Relaxed surfaces of CuSn2Sb3 (Cc)

Miller indices refer to the conventional cell with roughly a = 7.9 Å, b = 13.6 Å, c = 7.8 Å, beta = 110.0°. A slab's termination, or an adsorbate's site, needn't be the most stable one. Unless it was free, the lattice is the bulk crystal's, which may come from another functional.

A (110) slab (4 Cu, 12 Sb and 8 Sn atoms), relaxed in r2SCAN with the first 17 atoms held:
24
Lattice="7.7545 0 0 -1.3069 7.6443 0 0 0 26.8053" pbc="T T F"
Sb 1.269 3.196 6.22
Sn 1.941 0.324 6.564
Sb 3.528 7.24 6.751
Sb 6.388 3.551 7.769
Sn 3.28 4.555 7.773
Sn 6.062 0.946 8.941
Sb 1.062 0.225 9.283
Sn -0.276 5.08 9.934
Sb 2.355 4.152 10.462
Cu 2.298 1.673 10.964
Sb 4.568 0.596 11.324
Cu 3.509 5.814 11.994
Sb 5.889 4.984 12.311
Sn 6.08 2.232 13.084
Sb 1.072 1.426 13.191
Sb 2.34 5.576 14.253
Sn -0.394 6.428 14.304
Sn 2.019 2.96 15.418
Sb 4.825 2.144 15.653
Sn 3.177 6.957 16.744
Cu 6.894 0.967 16.843
Sb 6.043 6.096 16.792
Cu 6.556 3.537 16.906
Sb 0.853 2.487 17.909

A (110) slab with N added as an adsorbate (4 Cu, 1 N, 12 Sb and 8 Sn atoms), relaxed in r2SCAN with the first 17 atoms held:
25
Lattice="7.7545 0 0 -1.3069 7.6443 0 0 0 26.8053" pbc="T T F"
Sb 0.984 2.512 6.438
Cu 7.02 0.959 7.444
Cu 6.65 3.528 7.392
Sb 6.086 6.077 7.498
Sn 3.226 6.936 7.552
Sb 4.927 2.115 8.624
Sn 2.174 2.933 8.943
Sn -0.394 6.428 10.001
Sb 2.34 5.576 10.052
Sb 1.072 1.426 11.114
Sn 6.08 2.232 11.221
Sb 5.889 4.984 11.994
Cu 3.509 5.814 12.311
Sb 4.568 0.596 12.982
Cu 2.298 1.673 13.341
Sb 2.355 4.152 13.843
Sn -0.276 5.08 14.371
Sb 1.018 0.236 15.007
Sn 5.998 0.802 15.422
Sb 6.214 3.508 16.438
Sn 3.354 4.493 16.477
N 2.339 3.002 17.492
Sn 2.119 0.874 17.631
Sb 3.546 7.116 17.715
Sb 0.601 3.256 18.542

A (110) slab with N added as an adsorbate (4 Cu, 1 N, 12 Sb and 8 Sn atoms), relaxed in r2SCAN with the first 17 atoms held:
25
Lattice="7.7545 0 0 -1.3069 7.6443 0 0 0 26.8053" pbc="T T F"
Sb 1.269 3.196 6.22
Sn 1.941 0.324 6.564
Sb 3.528 7.24 6.751
Sb 6.388 3.551 7.769
Sn 3.28 4.555 7.773
Sn 6.062 0.946 8.941
Sb 1.062 0.225 9.283
Sn -0.276 5.08 9.934
Sb 2.355 4.152 10.462
Cu 2.298 1.673 10.964
Sb 4.568 0.596 11.324
Cu 3.509 5.814 11.994
Sb 5.889 4.984 12.311
Sn 6.08 2.232 13.084
Sb 1.072 1.426 13.191
Sb 2.34 5.576 14.253
Sn -0.394 6.428 14.304
Sn 1.964 2.991 15.443
Sb 4.915 2.267 15.712
Cu 7.105 3.286 16.671
Sn 2.759 7.045 16.81
Cu 6.587 0.624 16.987
Sb -0.913 6.072 17.037
N 0.702 7.451 17.226
Sb 1.134 1.581 17.855

A (110) slab (4 Cu, 12 Sb and 8 Sn atoms), relaxed in HSE06+D4 with the first 17 atoms held:
24
Lattice="7.7545 0 0 -1.3069 7.6443 0 0 0 26.8053" pbc="T T F"
Sb 0.984 2.512 6.438
Cu 7.02 0.959 7.444
Cu 6.65 3.528 7.392
Sb 6.086 6.077 7.498
Sn 3.226 6.936 7.552
Sb 4.927 2.115 8.624
Sn 2.174 2.933 8.943
Sn -0.394 6.428 10.001
Sb 2.34 5.576 10.052
Sb 1.072 1.426 11.114
Sn 6.08 2.232 11.221
Sb 5.889 4.984 11.994
Cu 3.509 5.814 12.311
Sb 4.568 0.596 12.982
Cu 2.298 1.673 13.341
Sb 2.355 4.152 13.843
Sn -0.276 5.08 14.371
Sb 1.062 0.184 15.017
Sn 6.081 0.857 15.308
Sb 6.315 3.488 16.42
Sn 2.877 4.712 16.525
Sb 3.474 7.274 17.524
Sn 1.78 0.251 17.794
Sb 0.949 3.257 18.076

A (110) slab with N added as an adsorbate (4 Cu, 1 N, 12 Sb and 8 Sn atoms), relaxed in HSE06+D4 with the first 17 atoms held:
25
Lattice="7.7545 0 0 -1.3069 7.6443 0 0 0 26.8053" pbc="T T F"
Sb 0.984 2.512 6.438
Cu 7.02 0.959 7.444
Cu 6.65 3.528 7.392
Sb 6.086 6.077 7.498
Sn 3.226 6.936 7.552
Sb 4.927 2.115 8.624
Sn 2.174 2.933 8.943
Sn -0.394 6.428 10.001
Sb 2.34 5.576 10.052
Sb 1.072 1.426 11.114
Sn 6.08 2.232 11.221
Sb 5.889 4.984 11.994
Cu 3.509 5.814 12.311
Sb 4.568 0.596 12.982
Cu 2.298 1.673 13.341
Sb 2.355 4.152 13.843
Sn -0.276 5.08 14.371
Sb 0.963 0.21 14.936
Sn 5.984 0.815 15.367
Sb 6.216 3.495 16.384
Sn 3.379 4.495 16.412
N 2.368 2.999 17.398
Sn 2.156 0.888 17.455
Sb 3.533 7.116 17.633
Sb 0.627 3.178 18.446
